Relaxed crystal structures

CuScSnSe3 (Cmcm), relaxed in r2SCAN:
{"group": "Cmcm", "cell": {"a": 3.914, "b": 13.303, "c": 10.115}, "sites": [["Sn", "4c", 0, 0.7604, 0.25], ["Cu", "4c", 0, 0.4699, 0.25], ["Sc", "4a", 0, 0, 0], ["Se", "8f", 0, 0.3625, 0.0583], ["Se", "4c", 0, 0.0805, 0.25]]}

KCu4SnSe4 (P4/mmm), relaxed in r2SCAN:
{"group": "P4/mmm", "cell": {"a": 3.841, "c": 13.83}, "sites": [["K", "1a", 0, 0, 0], ["Sn", "1d", 0.5, 0.5, 0.5], ["Cu", "4i", 0, 0.5, 0.2533], ["Se", "2h", 0.5, 0.5, 0.1461], ["Se", "2g", 0, 0, 0.3717]]}

Cu2SnSiSe4 (Ama2), relaxed in r2SCAN:
{"group": "Ama2", "cell": {"a": 10.514, "b": 11.043, "c": 6.96}, "sites": [["Sn", "4a", 0, 0, 0.02], ["Si", "4b", 0.25, 0.1409, 0.4486], ["Cu", "8c", 0.1144, 0.2984, 0.7238], ["Se", "4b", 0.25, 0.9759, 0.2403], ["Se", "4b", 0.25, 0.1085, 0.7708], ["Se", "8c", 0.0814, 0.2591, 0.365]]}

SrCu2GeSe4 (Ama2), relaxed in r2SCAN:
{"group": "Ama2", "cell": {"a": 9.774, "b": 10.461, "c": 8.145}, "sites": [["Sr", "4a", 0, 0, 0.02], ["Ge", "4b", 0.25, 0.1046, 0.4985], ["Cu", "8c", 0.1161, 0.2604, 0.7959], ["Se", "4b", 0.25, 0.9626, 0.2657], ["Se", "4b", 0.25, 0.0551, 0.7927], ["Se", "8c", 0.0318, 0.2054, 0.5202]]}

CuSnTa2Se4 (R3m), relaxed in r2SCAN:
{"group": "R3m", "cell": {"a": 3.472, "c": 48.176}, "sites": [["Sn", "3a", 0, 0, 0.3333], ["Ta", "3a", 0, 0, 0.7629], ["Ta", "3a", 0, 0, 0.5747], ["Cu", "3a", 0, 0, 0.8259], ["Se", "3a", 0, 0, 0.062], ["Se", "3a", 0, 0, 0.9424], ["Se", "3a", 0, 0, 0.1312], ["Se", "3a", 0, 0, 0.8739]]}

Sr2Cu2SnSe4 (R-3m), relaxed in r2SCAN:
{"group": "R-3m", "cell": {"a": 4.24, "c": 42.814}, "sites": [["Sn", "3a", 0, 0, 0], ["Sr", "6c", 0, 0, 0.4191], ["Cu", "6c", 0, 0, 0.1877], ["Se", "6c", 0, 0, 0.2913], ["Se", "6c", 0, 0, 0.1296]]}

CuScSnSe3 (Ama2), relaxed in r2SCAN:
{"group": "Ama2", "cell": {"a": 10.197, "b": 13.291, "c": 4.008}, "sites": [["Cu", "4b", 0.25, 0.0318, 0], ["Sc", "4a", 0, 0, 0.4525], ["Sn", "4b", 0.25, 0.2421, 0.6045], ["Se", "4b", 0.25, 0.4229, 0.9773], ["Se", "8c", 0.0553, 0.1343, 0.9485]]}

Ca6Cu2Sn2Se9 (R-3m), relaxed in r2SCAN:
{"group": "R-3m", "cell": {"a": 4.177, "c": 93.433}, "sites": [["Se", "3a", 0, 0, 0], ["Ca", "6c", 0, 0, 0.3517], ["Se", "6c", 0, 0, 0.7034], ["Sn", "6c", 0, 0, 0.0563], ["Se", "6c", 0, 0, 0.4092], ["Ca", "6c", 0, 0, 0.7609], ["Se", "6c", 0, 0, 0.1126], ["Ca", "6c", 0, 0, 0.4643], ["Se", "6c", 0, 0, 0.816], ["Cu", "6c", 0, 0, 0.1576]]}

Pb6Cu2Sn2Se9 (R-3m), relaxed in r2SCAN:
{"group": "R-3m", "cell": {"a": 4.285, "c": 96.007}, "sites": [["Se", "3a", 0, 0, 0], ["Sn", "6c", 0, 0, 0.3513], ["Se", "6c", 0, 0, 0.7025], ["Pb", "6c", 0, 0, 0.0549], ["Se", "6c", 0, 0, 0.4072], ["Pb", "6c", 0, 0, 0.7595], ["Se", "6c", 0, 0, 0.1118], ["Pb", "6c", 0, 0, 0.4641], ["Se", "6c", 0, 0, 0.8172], ["Cu", "6c", 0, 0, 0.1569]]}

Pb6Cu2Sn2Se9 (C2/m), relaxed in r2SCAN:
{"group": "C2/m", "cell": {"a": 7.542, "b": 4.277, "c": 31.963, "beta": 95.6}, "sites": [["Se", "2a", 0, 0, 0], ["Sn", "4i", 0.3557, 0, 0.0539], ["Se", "4i", 0.7087, 0, 0.1074], ["Pb", "4i", 0.0687, 0, 0.1647], ["Se", "4i", 0.4193, 0, 0.2212], ["Pb", "4i", 0.7858, 0, 0.2783], ["Se", "4i", 0.1306, 0, 0.335], ["Pb", "4i", 0.5092, 0, 0.3919], ["Se", "4i", 0.8417, 0, 0.4498], ["Cu", "4i", 0.2472, 0, 0.4781]]}

Pb6Cu2Sn2Se9 (C2/m), relaxed in r2SCAN:
{"group": "C2/m", "cell": {"a": 7.648, "b": 4.276, "c": 31.875, "beta": 95.93}, "sites": [["Se", "2a", 0, 0, 0], ["Pb", "4i", 0.3581, 0, 0.0566], ["Se", "4i", 0.7094, 0, 0.1131], ["Pb", "4i", 0.0751, 0, 0.1698], ["Se", "4i", 0.4194, 0, 0.2263], ["Pb", "4i", 0.7953, 0, 0.2832], ["Se", "4i", 0.131, 0, 0.34], ["Sn", "4i", 0.5267, 0, 0.3942], ["Se", "4i", 0.8386, 0, 0.4491], ["Cu", "4i", 0.2726, 0, 0.4807]]}
